Relaxed point defects in Ba3Tm2O6 (I4/mmm)

Each is one defect in a periodic cell, named by the atoms that it adds and removes. Nearby atoms may have rearranged, and its site needn't be the most stable one. Unless it was free, the lattice is the bulk crystal's, which may come from another functional.

One O vacancy (Ba15O29Tm10, charge +2), loosely relaxed in r2SCAN:
54
Lattice="8.6184 -4.3092 0 -4.3092 -8.6184 0 -2.1546 -2.1546 -10.7239" pbc="T T T"
O 0.212 -10.858 -8.989
O -4.53 -10.688 -8.991
O 2.195 -8.515 -9.028
O -2.204 -4.414 -9.031
O 4.135 -10.858 -8.912
O 4.472 -6.371 -8.942
O -2.089 -8.708 -8.781
O -0.001 -6.464 -8.841
O 2.091 -4.217 -8.752
Tm -4.124 -8.634 -8.552
Tm 0.083 -8.641 -8.559
Tm 4.303 -8.613 -8.595
Tm -0.089 -4.291 -8.558
Tm -0.179 -12.911 -8.542
Ba 2.101 -6.512 -6.799
Ba 6.443 -6.518 -6.774
Ba -2.128 -6.4 -6.778
Ba -2.141 -10.776 -6.747
Ba 2.19 -10.715 -6.727
O -4.398 -8.705 -6.534
O 0.203 -8.677 -6.496
O 4.301 -8.6 -6.534
O -0.225 -4.275 -6.503
O 4.471 -4.222 -6.533
O -2.072 -10.826 -4.26
O 6.409 -6.475 -4.265
O 2.058 -6.391 -4.261
O 2.339 -10.752 -4.185
O -2.283 -6.491 -4.207
Ba -4.318 -8.604 -3.962
Ba 0.014 -8.619 -3.897
Ba 4.311 -8.624 -3.949
Ba -0.033 -4.318 -3.916
Ba 4.344 -4.31 -3.935
Tm 6.457 -6.468 -2.219
Tm 2.132 -6.436 -2.199
Tm 2.181 -2.176 -2.204
Tm 2.199 -10.766 -2.125
Tm -2.191 -6.477 -2.133
O 0.009 -2.185 -1.857
O 0.032 -10.757 -1.758
O -2.141 -8.648 -1.798
O 2.141 -8.588 -1.816
O -0.028 -6.479 -1.753
O 4.295 -6.431 -1.834
O -2.149 -4.309 -1.827
O 6.462 -4.317 -1.839
O 2.156 -4.306 -1.708
O 4.313 -10.772 -1.493
Ba 0.004 -8.614 -0.076
Ba 4.322 -8.465 -0.124
Ba -0.017 -0.147 -0.13
Ba 0.007 -4.325 -0.048
Ba 4.302 -4.302 -0.049

One O vacancy (Ba15O29Tm10, charge +1, atomic moments summing to 0.5 μB), loosely relaxed in r2SCAN:
54
Lattice="8.6184 -4.3092 0 -4.3092 -8.6184 0 -2.1546 -2.1546 -10.7239" pbc="T T T"
O 0.082 -10.803 -8.999
O -4.394 -10.741 -9.001
O 2.169 -8.57 -8.991
O -2.177 -4.361 -8.997
O 4.227 -10.814 -8.904
O -2.143 -8.648 -8.856
O -0.003 -6.463 -8.872
O 4.386 -6.421 -8.929
O 2.144 -4.275 -8.811
Tm 0.033 -8.63 -8.558
Tm 4.304 -8.616 -8.581
Tm -0.038 -4.295 -8.559
Tm -0.08 -12.916 -8.543
Tm -4.221 -8.631 -8.541
Ba -2.146 -10.771 -6.78
Ba 2.156 -10.734 -6.769
Ba 2.127 -6.494 -6.817
Ba 6.454 -6.504 -6.788
Ba -2.139 -6.425 -6.805
O -4.298 -8.705 -6.499
O 0.125 -8.672 -6.492
O 4.299 -8.603 -6.513
O -0.154 -4.264 -6.499
O 4.387 -4.236 -6.506
O 6.411 -6.46 -4.256
O 2.085 -6.381 -4.258
O -2.085 -10.84 -4.249
O 2.234 -10.788 -4.215
O -2.194 -6.469 -4.23
Ba -4.317 -8.599 -3.923
Ba 0.007 -8.621 -3.892
Ba 4.312 -8.634 -3.919
Ba -0.006 -4.309 -3.913
Ba 4.32 -4.307 -3.923
Tm 2.169 -10.773 -2.15
Tm -2.163 -6.468 -2.158
Tm 6.457 -6.462 -2.201
Tm 2.143 -6.442 -2.192
Tm 2.169 -2.172 -2.188
O -2.148 -8.633 -1.826
O 2.153 -8.601 -1.835
O -0.007 -6.473 -1.753
O 4.3 -6.461 -1.796
O -2.15 -4.304 -1.806
O 6.458 -4.316 -1.795
O 0.004 -2.157 -1.834
O 0.011 -10.761 -1.749
O 4.313 -10.773 -1.716
O 2.153 -4.308 -1.718
Ba 4.318 -8.558 -0.066
Ba -0.003 -0.065 -0.073
Ba -0.001 -8.616 -0.038
Ba -0.001 -4.31 -0.024
Ba 4.303 -4.306 -0.021

One Ba vacancy (Ba14O30Tm10, charge -2), relaxed in r2SCAN:
54
Lattice="8.6184 -4.3092 0 -4.3092 -8.6184 0 -2.1546 -2.1546 -10.7239" pbc="T T T"
Ba -2.147 -10.783 -10.721
Ba 2.148 -10.788 -10.713
Ba -2.144 -6.488 -10.71
Ba 2.129 -6.44 -10.711
Ba 6.468 -6.455 -10.619
O 2.145 -12.865 -8.994
O -4.239 -10.765 -9.009
O -0.018 -10.786 -8.954
O 4.31 -10.777 -9.003
O -2.162 -8.614 -8.95
O 4.227 -6.472 -8.982
O -2.149 -4.38 -8.994
O 2.149 -4.302 -9.02
O 2.16 -8.641 -8.929
O 0.011 -6.458 -8.931
Tm 0.014 -12.967 -8.497
Tm -4.344 -8.638 -8.498
Tm 0.002 -8.626 -8.539
Tm 4.346 -8.601 -8.498
Tm -0.025 -4.268 -8.496
Ba -2.147 -10.813 -6.812
Ba 2.194 -10.769 -6.814
Ba -2.195 -6.475 -6.815
Ba 2.142 -6.421 -6.824
O 4.152 -8.939 -6.467
O -0.002 -8.633 -6.473
O -4.138 -8.322 -6.467
O 0.308 -4.463 -6.467
O 3.999 -4.14 -6.469
O 2.035 -10.962 -4.25
O -2.345 -10.642 -4.251
O 2.34 -6.596 -4.268
O -2.032 -6.299 -4.254
O 6.466 -6.447 -4.06
Ba -4.402 -8.708 -3.958
Ba 4.418 -8.521 -3.969
Ba 4.405 -4.405 -3.974
Ba -0.102 -4.21 -3.97
Ba -0.007 -8.628 -3.894
Tm 2.155 -10.794 -2.196
Tm -2.152 -6.455 -2.199
Tm 2.172 -6.469 -2.218
Tm 2.132 -2.147 -2.197
Tm 6.467 -6.456 -2.023
O 4.311 -10.772 -1.888
O 2.151 -8.635 -1.854
O 2.146 -4.311 -1.908
O -0.017 -10.762 -1.847
O -2.143 -8.604 -1.834
O 0.02 -6.482 -1.849
O 4.294 -6.462 -1.702
O -2.144 -4.322 -1.722
O 6.46 -4.293 -1.687
O 0.012 -2.145 -1.689

One Tm vacancy (Ba15O30Tm9, charge -3), loosely relaxed in r2SCAN:
54
Lattice="8.6184 -4.3092 0 -4.3092 -8.6184 0 -2.1546 -2.1546 -10.7239" pbc="T T T"
Ba -2.165 -10.773 -10.695
O -0.004 -6.463 -9.151
O 2.143 -12.941 -9.13
O 4.328 -10.767 -8.978
O 2.176 -8.633 -8.88
O 4.306 -6.499 -8.897
O -2.149 -4.306 -8.903
O 2.184 -4.312 -8.875
O -4.29 -10.783 -8.756
O -0.002 -10.756 -8.683
O -2.178 -8.633 -8.687
Tm 0.025 -12.94 -8.561
Tm -4.355 -8.593 -8.552
Tm 0.01 -8.57 -8.573
Tm 0.021 -4.35 -8.579
Tm 4.318 -8.649 -8.5
Ba 6.458 -6.456 -6.913
Ba -2.165 -10.804 -6.844
Ba -2.144 -6.447 -6.765
Ba 2.163 -6.444 -6.751
Ba 2.148 -10.768 -6.748
O -4.591 -8.492 -6.496
O 0.088 -8.35 -6.533
O 4.39 -4.461 -6.496
O 0.084 -4.444 -6.51
O 4.398 -8.75 -6.44
O 6.499 -6.511 -4.423
O 1.671 -10.811 -4.275
O -2.238 -10.308 -4.323
O 2.276 -6.872 -4.26
O -1.757 -6.399 -4.263
Ba 0 -8.584 -4.031
Ba -4.595 -8.901 -3.783
Ba 4.585 -8.352 -3.758
Ba 4.609 -4.611 -3.755
Ba -0.275 -4.066 -3.776
O 2.162 -4.303 -2.27
Tm 2.248 -2.131 -2.28
O 4.296 -10.775 -2.244
Tm 2.118 -10.675 -2.246
Tm -2.152 -6.556 -2.228
Tm 2.081 -6.477 -2.227
O 4.105 -6.444 -1.686
O -2.174 -4.518 -1.727
O 6.476 -4.1 -1.747
O 0.217 -2.17 -1.741
O -0.003 -10.746 -1.594
O -2.134 -8.631 -1.592
O 2.127 -8.608 -1.572
O -0.006 -6.48 -1.607
Ba 4.398 -8.516 -0.09
Ba 4.419 -4.383 -0.082
Ba 8.523 -4.424 -0.117
Ba -0.097 -4.209 -0.114

One Tm vacancy (Ba15O30Tm9, charge -2, atomic moments summing to 0.9 μB), loosely relaxed in r2SCAN:
54
Lattice="8.6184 -4.3092 0 -4.3092 -8.6184 0 -2.1546 -2.1546 -10.7239" pbc="T T T"
Ba -2.167 -10.769 -10.673
O 0 -6.462 -9.251
O 2.141 -12.938 -9.096
O 4.309 -10.763 -8.951
O 2.167 -8.607 -8.859
O 4.316 -6.491 -8.919
O -2.145 -4.331 -8.891
O 2.186 -4.312 -8.906
O -4.291 -10.797 -8.769
O -2.182 -8.622 -8.791
O -0.002 -10.747 -8.683
Tm -4.356 -8.6 -8.556
Tm -0.002 -8.558 -8.581
Tm 0.028 -4.364 -8.575
Tm 0.022 -12.937 -8.542
Tm 4.316 -8.638 -8.499
Ba 6.463 -6.463 -6.921
Ba -2.171 -10.797 -6.838
Ba 2.174 -10.772 -6.76
Ba -2.172 -6.449 -6.758
Ba 2.175 -6.446 -6.74
O -4.552 -8.521 -6.498
O 0.025 -8.301 -6.545
O 0.093 -4.473 -6.505
O 4.374 -4.453 -6.477
O 4.389 -8.704 -6.442
O 6.516 -6.52 -4.422
O 1.723 -10.76 -4.274
O -2.233 -10.321 -4.32
O 2.284 -6.887 -4.254
O -1.862 -6.393 -4.255
Ba -0.012 -8.575 -4.049
Ba -4.597 -8.972 -3.818
Ba 4.622 -8.301 -3.792
Ba 4.586 -4.553 -3.79
Ba -0.247 -4.133 -3.798
O 2.183 -4.309 -2.348
Tm 2.24 -2.149 -2.28
Tm 2.091 -10.609 -2.24
Tm -2.142 -6.614 -2.219
Tm 2.106 -6.467 -2.231
O 4.283 -10.785 -2.028
O 6.567 -4.06 -1.777
O -0.016 -6.447 -1.703
O 4.148 -6.429 -1.71
O -2.26 -4.581 -1.68
O 0.204 -2.202 -1.746
O 0.014 -10.778 -1.623
O -2.125 -8.66 -1.579
O 2.125 -8.577 -1.544
Ba -0.11 -4.222 -0.075
Ba -0.049 -0.139 -0.062
Ba 4.348 -8.499 -0.017
Ba 4.429 -4.377 -0.048

One interstitial O atom (Ba15O31Tm10, charge -2), relaxed in r2SCAN:
56
Lattice="8.6184 -4.3092 0 -4.3092 -8.6184 0 -2.1546 -2.1546 -10.7239" pbc="T T T"
Ba 2.206 -14.935 -10.692
Ba 2.226 -10.839 -10.692
Ba -2.311 -10.653 -10.698
O -4.505 -8.564 -10.684
Ba -2.3 -6.532 -10.693
Ba 2.121 -6.421 -10.7
O -0.062 -6.472 -9.029
O 4.3 -6.365 -8.964
O -2.184 -4.256 -8.977
O 2.06 -4.245 -9.018
O 0.002 -10.742 -8.92
O 2.171 -8.588 -8.938
O -2.126 -8.618 -8.804
O 4.28 -10.664 -8.674
O -4.382 -10.794 -8.619
Tm -4.344 -8.573 -8.577
Tm -0.12 -12.867 -8.487
Tm 0.008 -8.596 -8.538
Tm 4.315 -8.514 -8.51
Tm -0.06 -4.342 -8.51
O 2.058 -12.861 -8.45
Ba -2.279 -10.707 -6.774
Ba 2.154 -10.681 -6.813
Ba -2.2 -6.515 -6.792
Ba 6.438 -6.383 -6.788
Ba 2.114 -6.438 -6.727
O 0.058 -8.547 -6.47
O -4.087 -8.551 -6.376
O 4.31 -8.401 -6.442
O 0.013 -4.488 -6.449
O 3.949 -4.344 -6.441
O -2.067 -6.435 -4.278
O -2.235 -10.875 -4.206
O 1.868 -10.784 -4.248
O 2.229 -6.538 -4.183
O 6.423 -6.176 -4.214
Ba -0.11 -8.551 -3.883
Ba 4.352 -8.562 -3.865
Ba -4.316 -8.534 -3.88
Ba -0.056 -4.395 -3.871
Ba 4.232 -4.245 -3.923
Tm 2.045 -10.715 -2.181
O 4.205 -10.683 -2.114
Tm 2.172 -6.486 -2.12
Tm -2.201 -6.428 -2.068
Tm 6.464 -6.34 -2.15
Tm 2.07 -2.181 -2.145
O -2.222 -8.641 -1.983
O -2.159 -4.198 -2.046
O 0.021 -6.457 -1.932
O 2.106 -4.34 -1.762
O -0.103 -10.732 -1.728
O 4.331 -6.467 -1.697
O 6.449 -4.203 -1.653
O 2.111 -8.608 -1.624
O -0.044 -2.104 -1.633

One interstitial O atom (Ba15O31Tm10, charge -1, atomic moments summing to 1 μB), relaxed in r2SCAN:
56
Lattice="8.6184 -4.3092 0 -4.3092 -8.6184 0 -2.1546 -2.1546 -10.7239" pbc="T T T"
Ba 2.188 -14.962 -10.679
Ba 2.201 -10.812 -10.688
Ba -2.286 -10.666 -10.693
O -4.441 -8.565 -10.69
Ba -2.274 -6.514 -10.7
Ba 2.117 -6.424 -10.696
O -0.021 -10.736 -8.95
O -0.067 -6.473 -9.012
O -2.184 -4.261 -8.981
O 2.06 -4.245 -9.008
O 2.165 -8.597 -8.924
O 4.289 -6.376 -8.938
O 4.3 -10.68 -8.709
O -2.145 -8.61 -8.744
O -4.379 -10.784 -8.598
Tm -4.347 -8.579 -8.573
Tm -0.113 -12.866 -8.502
O 2.06 -12.862 -8.547
Tm 0.007 -8.596 -8.524
Tm 4.309 -8.524 -8.514
Tm -0.059 -4.337 -8.511
Ba -2.235 -10.734 -6.787
Ba 2.149 -10.706 -6.807
Ba -2.185 -6.487 -6.805
Ba 6.416 -6.39 -6.791
Ba 2.118 -6.434 -6.735
O 0.057 -8.553 -6.455
O -4.225 -8.487 -6.403
O 4.337 -8.453 -6.444
O -0.024 -4.509 -6.447
O 3.982 -4.279 -6.449
O -2.132 -6.494 -4.255
O -2.288 -10.837 -4.21
O 1.913 -10.776 -4.231
O 2.254 -6.519 -4.191
O 6.443 -6.168 -4.216
Ba -0.075 -8.578 -3.872
Ba 4.313 -8.556 -3.862
Ba -4.331 -8.547 -3.864
Ba -0.021 -4.351 -3.87
Ba 4.253 -4.254 -3.919
Tm 2.056 -10.724 -2.163
Tm 6.457 -6.356 -2.151
O 4.223 -10.698 -2.058
Tm 2.172 -6.47 -2.129
Tm -2.193 -6.427 -2.081
O -2.158 -4.217 -2.068
Tm 2.074 -2.169 -2.144
O 0.016 -6.456 -1.954
O -2.226 -8.629 -1.948
O 2.105 -4.326 -1.765
O -0.094 -10.729 -1.743
O 2.115 -8.602 -1.652
O 4.327 -6.464 -1.693
O 6.458 -4.217 -1.654
O -0.046 -2.11 -1.638

One interstitial Ba atom (Ba16O30Tm10, charge +2), loosely relaxed in r2SCAN:
56
Lattice="8.6184 -4.3092 0 -4.3092 -8.6184 0 -2.1546 -2.1546 -10.7239" pbc="T T T"
O -4.296 -10.815 -9.166
O 0.075 -10.785 -9.176
O 2.163 -13.031 -9.058
O 2.13 -4.298 -9.112
O 4.246 -10.827 -8.975
O -2.134 -8.675 -8.997
O 4.199 -6.54 -9.006
O -2.189 -4.358 -9.004
O 0.052 -6.519 -8.927
Tm -0.009 -12.971 -8.8
Tm -4.254 -8.72 -8.673
Tm -0.072 -4.305 -8.7
Tm 0.005 -8.666 -8.497
Tm 4.301 -8.672 -8.477
O 2.15 -8.709 -8.171
Ba 2.163 -11.323 -7.066
Ba 2.136 -6.015 -7.115
Ba -2.198 -10.783 -6.835
Ba 6.499 -6.562 -6.844
Ba -2.157 -6.515 -6.821
O 4.263 -4.279 -6.726
O -4.32 -8.803 -6.603
O -0.007 -4.207 -6.625
O -0.316 -8.708 -6.425
O 4.628 -8.658 -6.413
Ba 2.148 -8.655 -5.427
O 2.166 -11.13 -4.439
O 2.19 -6.181 -4.434
O -2.254 -10.851 -4.226
O -2.182 -6.508 -4.156
O 6.5 -6.499 -4.214
Ba 4.29 -4.331 -4.075
Ba -4.372 -8.697 -3.981
Ba 0.046 -4.329 -3.978
Ba -0.505 -8.681 -3.766
Ba 4.807 -8.652 -3.774
O 2.141 -8.655 -2.691
Tm 2.144 -10.8 -2.376
Tm 2.154 -6.512 -2.36
Tm 2.093 -2.254 -2.153
Tm -2.166 -6.515 -2.081
Tm 6.491 -6.448 -2.137
O 0.001 -10.78 -1.864
O 0.02 -6.575 -1.858
O 4.26 -10.698 -1.775
O -2.243 -8.675 -1.812
O 4.285 -6.565 -1.75
O 2.147 -4.378 -1.818
O -2.096 -4.345 -1.767
O 6.435 -4.319 -1.85
O -0.018 -2.21 -1.772
Ba 4.283 -4.321 -0.162
Ba 8.554 -4.361 -0.065
Ba 0.011 -8.64 -0.044
Ba 4.368 -8.648 -0.045
Ba 0.026 -4.377 -0.023

One interstitial Tm atom (Ba15O30Tm11, charge +3), loosely relaxed in r2SCAN:
56
Lattice="8.6184 -4.3092 0 -4.3092 -8.6184 0 -2.1546 -2.1546 -10.7239" pbc="T T T"
Ba 2.167 -15.058 -10.682
O 2.151 -4.281 -9.259
O -0.082 -10.763 -9.08
O -2.195 -8.517 -9.052
O 2.203 -8.732 -8.958
O 0.096 -6.465 -9.015
O 2.151 -12.837 -8.856
O -2.148 -4.405 -8.925
O -4.325 -10.731 -8.833
O 4.334 -6.494 -8.793
Tm -0.07 -12.956 -8.674
Tm 0.002 -8.613 -8.721
Tm 0.068 -4.267 -8.681
Tm 4.331 -8.653 -8.428
Tm -4.314 -8.583 -8.437
O 4.321 -10.775 -7.981
Ba 1.609 -10.777 -7.01
Ba -1.603 -6.437 -7.023
Ba -2.204 -10.782 -6.796
Ba 6.477 -6.465 -6.798
Ba 2.205 -6.437 -6.828
O -0.038 -8.636 -6.627
O 0.171 -4.407 -6.605
O 4.115 -4.171 -6.602
O -4.286 -8.64 -6.325
O 4.363 -8.61 -6.326
Tm 4.33 -10.786 -5.744
O 2.648 -10.772 -4.451
O -2.617 -6.449 -4.423
O 6.506 -6.524 -4.159
O 2.318 -6.332 -4.247
O 1.966 -2.309 -4.209
Ba 0.038 -4.254 -3.979
Ba 4.257 -4.349 -3.953
Ba -0.013 -8.613 -3.897
Ba 4.322 -8.276 -3.768
Ba -4.303 -8.953 -3.721
Tm 2.257 -10.789 -2.343
Tm -2.263 -6.449 -2.308
O 0.079 -10.773 -2.214
Tm 2.107 -6.422 -2.198
Tm 2.217 -2.197 -2.16
Tm 6.472 -6.469 -2.078
O -0.072 -6.445 -2.145
O -2.139 -8.614 -1.921
O 2.152 -8.618 -1.911
O 4.295 -6.448 -1.79
O 6.507 -4.294 -1.833
O -2.191 -4.334 -1.704
O 2.155 -4.316 -1.689
O 0.024 -2.164 -1.72
O 4.303 -10.795 -1.645
Ba 4.242 -8.651 -0.071
Ba -0.036 -8.553 -0.072
Ba 0.012 -4.3 -0.097
Ba 4.372 -4.358 -0.044

O in place of one Ba atom (Ba14O31Tm10, charge -2), loosely relaxed in r2SCAN:
55
Lattice="8.6184 -4.3092 0 -4.3092 -8.6184 0 -2.1546 -2.1546 -10.7239" pbc="T T T"
Ba 6.457 -6.47 -10.639
O 2.145 -12.864 -9.066
O 4.315 -10.776 -9.063
O 2.157 -4.314 -9.086
O -4.227 -10.763 -9.001
O -0.019 -10.785 -8.965
O 2.162 -8.653 -9.017
O -2.161 -8.597 -8.992
O 0.019 -6.455 -8.998
O 4.223 -6.481 -8.991
O -2.143 -4.372 -9.041
Tm 0.002 -8.622 -8.601
Tm 0.007 -12.97 -8.541
Tm -4.338 -8.627 -8.543
Tm 4.339 -8.613 -8.541
Tm -0.004 -4.273 -8.541
Ba -2.152 -10.793 -6.866
Ba -2.171 -6.456 -6.86
Ba 2.168 -6.447 -6.867
Ba 2.178 -10.796 -6.849
O 4.099 -8.976 -6.52
O 0.008 -8.604 -6.541
O -4.105 -8.27 -6.521
O 0.35 -4.498 -6.52
O 3.954 -4.132 -6.52
O 2.002 -10.834 -4.257
O -2.164 -10.587 -4.277
O 6.461 -7.183 -4.34
O 2.154 -6.639 -4.282
O -1.992 -6.44 -4.26
O 6.474 -5.681 -4.319
Ba 4.245 -8.671 -3.992
Ba -4.22 -8.555 -3.987
Ba 0.007 -8.628 -3.964
Ba 0.035 -4.383 -3.997
Ba 4.252 -4.217 -4.007
Tm 6.472 -6.449 -2.264
Tm 2.137 -10.811 -2.193
Tm 2.178 -6.492 -2.229
Tm -2.126 -6.441 -2.195
Tm 2.13 -2.119 -2.219
O 4.316 -10.767 -2.007
O 2.15 -4.308 -2.001
O 4.327 -6.462 -1.881
O -0.014 -2.144 -1.859
O -0.027 -10.774 -1.832
O -2.16 -8.59 -1.781
O 2.166 -8.65 -1.817
O 0.035 -6.471 -1.822
O -2.141 -4.308 -1.739
O 6.472 -4.308 -1.664
Ba 0.008 -8.624 -0.026
Ba 4.326 -8.614 -0.039
Ba -0.005 -4.311 -0.033
Ba 4.306 -4.313 -0.03

O in place of one Ba atom (Ba14O31Tm10, charge -4), relaxed in r2SCAN:
55
Lattice="8.6184 -4.3092 0 -4.3092 -8.6184 0 -2.1546 -2.1546 -10.7239" pbc="T T T"
Ba 2.231 -10.957 -10.717
Ba -2.342 -10.709 -10.72
O -4.25 -8.639 -10.719
O 2.149 -8.704 -9.074
O -0.032 -6.526 -9.122
O 2.079 -4.291 -9.105
O -0.073 -10.784 -8.982
O 4.29 -10.745 -8.856
O -2.129 -8.659 -8.708
O 4.175 -6.464 -8.727
Tm -0.093 -12.928 -8.558
Tm -4.373 -8.671 -8.624
Tm 0.021 -8.65 -8.578
O 2.055 -12.869 -8.516
Tm 4.282 -8.627 -8.536
O -2.18 -4.39 -8.548
Tm -0.028 -4.397 -8.499
O -4.294 -10.852 -8.39
Ba 6.399 -6.444 -6.958
Ba -2.176 -10.816 -6.801
Ba 2.205 -10.794 -6.784
Ba -2.236 -6.574 -6.816
Ba 2.154 -6.521 -6.747
O 4.053 -8.718 -6.485
O 0.11 -8.551 -6.518
O 0.256 -4.63 -6.471
O 3.986 -4.284 -6.507
O -4.288 -8.346 -6.371
O 6.355 -6.533 -4.301
O -2.012 -6.285 -4.302
O -2.098 -11.001 -4.241
O 1.715 -10.721 -4.244
O 2.356 -6.612 -4.195
Ba -0.063 -8.59 -3.936
Ba 4.407 -8.629 -3.941
Ba -0.083 -4.443 -3.899
Ba 4.221 -4.297 -3.949
Ba -4.357 -8.641 -3.811
O 4.198 -10.721 -2.303
O -2.147 -8.695 -2.268
Tm 2.04 -10.773 -2.205
Tm 6.451 -6.458 -2.218
Tm 2.087 -2.223 -2.184
Tm 2.207 -6.551 -2.139
Tm -2.239 -6.532 -2.085
O 0.048 -6.492 -2
O 6.313 -4.3 -2.036
O -2.199 -4.294 -1.943
O -0.044 -2.3 -1.923
O 2.187 -4.403 -1.786
O 4.335 -6.568 -1.662
O -0.096 -10.765 -1.648
O 2.088 -8.661 -1.606
Ba -0.166 -4.489 -0.024
Ba 4.315 -4.339 -0.01

O in place of one Tm atom (Ba15O31Tm9, charge +1, atomic moments summing to 1.8 μB), loosely relaxed in r2SCAN:
55
Lattice="8.6184 -4.3092 0 -4.3092 -8.6184 0 -2.1546 -2.1546 -10.7239" pbc="T T T"
Ba -2.171 -10.761 -10.655
Ba 2.133 -10.691 -10.704
Ba -2.179 -6.413 -10.63
O 2.142 -12.942 -9.094
O -4.352 -10.783 -8.988
O -0.02 -6.451 -9.018
O 0.01 -10.769 -8.886
O 4.28 -10.784 -8.91
O 2.153 -8.599 -8.942
O 4.33 -6.467 -8.932
O -2.179 -4.292 -8.912
O -2.196 -8.617 -8.833
O 2.179 -4.299 -8.81
Tm -0.007 -8.596 -8.573
Tm 0.002 -4.315 -8.568
Tm 0.038 -12.938 -8.512
Tm -4.371 -8.643 -8.53
Tm 4.289 -8.617 -8.531
Ba 6.446 -6.532 -6.855
Ba -2.162 -10.774 -6.829
Ba 2.134 -10.788 -6.768
Ba -2.151 -6.459 -6.809
Ba 2.135 -6.467 -6.827
O 0.043 -8.539 -6.522
O 4.291 -8.549 -6.464
O -0.068 -4.264 -6.501
O -4.511 -8.751 -6.444
O 4.539 -4.424 -6.436
O -2.001 -10.872 -4.28
O -1.999 -6.544 -4.288
O 2.127 -10.563 -4.214
O 1.965 -6.516 -4.208
Ba -0.003 -8.62 -4.014
O 6.46 -6.83 -4.014
Ba 4.132 -8.541 -3.906
Ba 0.103 -4.333 -3.948
Ba -4.437 -8.771 -3.797
Ba 4.457 -4.406 -3.775
O 6.336 -7.015 -2.604
Tm -2.172 -6.537 -2.261
O -2.181 -4.072 -2.268
Tm 2.319 -2.135 -2.224
Tm 2.186 -10.679 -2.147
Tm 1.998 -6.441 -2.134
O -2.213 -8.611 -1.927
O 4.113 -6.349 -1.861
O 6.589 -4.173 -1.935
O 4.371 -10.583 -1.835
O 2.109 -4.256 -1.762
O 0.203 -2.353 -1.777
O 0.056 -10.764 -1.669
O 2.097 -8.534 -1.651
O -0.124 -6.337 -1.633
Ba 4.427 -4.367 -0.04
Ba 8.546 -4.35 -0.031

O in place of one Tm atom (Ba15O31Tm9, charge -1), loosely relaxed in r2SCAN:
55
Lattice="8.6184 -4.3092 0 -4.3092 -8.6184 0 -2.1546 -2.1546 -10.7239" pbc="T T T"
Ba 2.222 -10.832 -10.69
Ba -2.189 -10.632 -10.708
O 2.197 -8.605 -9.151
O -4.353 -10.794 -9.031
O -0.004 -6.444 -9.047
O 4.35 -6.403 -9.014
O -2.187 -4.308 -8.993
O 2.101 -12.902 -8.932
O 0.029 -10.735 -8.903
O 2.146 -4.26 -8.928
Tm -4.319 -8.577 -8.729
O -2.104 -8.61 -8.713
Tm 0.055 -8.576 -8.574
Tm -0.01 -4.298 -8.618
Tm -0.019 -12.885 -8.549
Tm 4.296 -8.562 -8.547
O 4.307 -10.714 -8.412
Ba 6.471 -6.402 -6.884
Ba 2.157 -10.851 -6.813
Ba -2.314 -10.688 -6.825
Ba -2.124 -6.458 -6.81
Ba 2.176 -6.415 -6.824
O 0.124 -8.4 -6.519
O 4.192 -8.274 -6.523
O 4.461 -4.383 -6.482
O -0.038 -4.212 -6.546
O -4.463 -8.896 -6.429
O -1.924 -10.926 -4.288
O 1.914 -10.557 -4.251
O 2.043 -6.424 -4.311
O -2.105 -5.913 -4.227
Ba 4.272 -8.703 -4.063
O 6.162 -6.549 -4.086
Ba -0.011 -8.596 -4.007
Ba -0.001 -4.301 -3.96
Ba 4.393 -4.24 -3.918
Ba -4.622 -8.941 -3.637
O 5.906 -6.956 -2.688
O 4.533 -6.573 -2.294
Tm 2.146 -6.451 -2.273
Tm 2.126 -10.606 -2.175
Tm -2.183 -6.584 -2.155
Tm 2.244 -2.218 -2.219
O 4.301 -10.617 -2.072
O -2.221 -8.651 -2.114
O 0.054 -6.368 -2.048
O 0.164 -2.32 -1.862
O 2.381 -4.395 -1.785
O 6.479 -4.048 -1.818
O 0.008 -10.603 -1.617
O 2.22 -8.474 -1.591
O -2.086 -5.917 -0.145
Ba 4.459 -4.265 -0.069
Ba 8.566 -4.322 -0.07
Ba 0.02 -4.291 -0.029

O in place of one Tm atom (Ba15O31Tm9, charge -3), loosely relaxed in r2SCAN:
55
Lattice="8.6184 -4.3092 0 -4.3092 -8.6184 0 -2.1546 -2.1546 -10.7239" pbc="T T T"
Ba -2.165 -10.781 -10.664
Ba 2.256 -6.536 -10.708
O -0.003 -6.459 -9.107
O 4.305 -10.766 -9.035
O -2.167 -8.61 -8.903
O 2.163 -4.316 -8.92
O 2.14 -12.944 -8.843
O 2.144 -8.635 -8.836
O 4.296 -6.499 -8.821
O -2.154 -4.311 -8.8
O -4.282 -10.779 -8.674
O -0.032 -10.764 -8.707
Tm -0.014 -12.928 -8.485
Tm 4.279 -8.673 -8.493
Tm -4.309 -8.575 -8.521
Tm -0.012 -8.585 -8.55
Tm 0.025 -4.357 -8.512
Ba 6.446 -6.473 -6.998
Ba 2.151 -10.791 -6.758
Ba -2.16 -10.811 -6.743
Ba -2.15 -6.467 -6.729
Ba 2.151 -6.442 -6.692
O 4.255 -8.889 -6.455
O -0.025 -8.414 -6.497
O -4.285 -8.304 -6.481
O 0.101 -4.475 -6.441
O 4.208 -4.369 -6.418
O 5.938 -6.986 -4.516
O 7.017 -5.98 -4.526
O -2.192 -10.229 -4.294
O 2.222 -6.997 -4.261
O 2.063 -10.716 -4.192
O -2.136 -6.555 -4.177
Ba -0.007 -8.602 -3.947
Ba 4.254 -8.717 -3.812
Ba -4.257 -8.537 -3.833
Ba 4.7 -4.733 -3.655
Ba -0.398 -3.942 -3.667
O 2.144 -4.315 -2.463
Tm 2.06 -6.471 -2.253
Tm 2.244 -2.16 -2.278
Tm 2.106 -10.74 -2.11
Tm -2.144 -6.52 -2.096
O 4.29 -10.79 -1.788
O -0.011 -6.462 -1.654
O -2.174 -4.468 -1.72
O 6.466 -4.167 -1.673
O -0.015 -10.798 -1.635
O -2.124 -8.634 -1.568
O 2.091 -8.628 -1.594
O 4.027 -6.401 -1.574
O 0.266 -2.219 -1.626
Ba 4.376 -8.517 -0.103
Ba 8.519 -4.448 -0.124
Ba -0.089 -4.24 -0.033
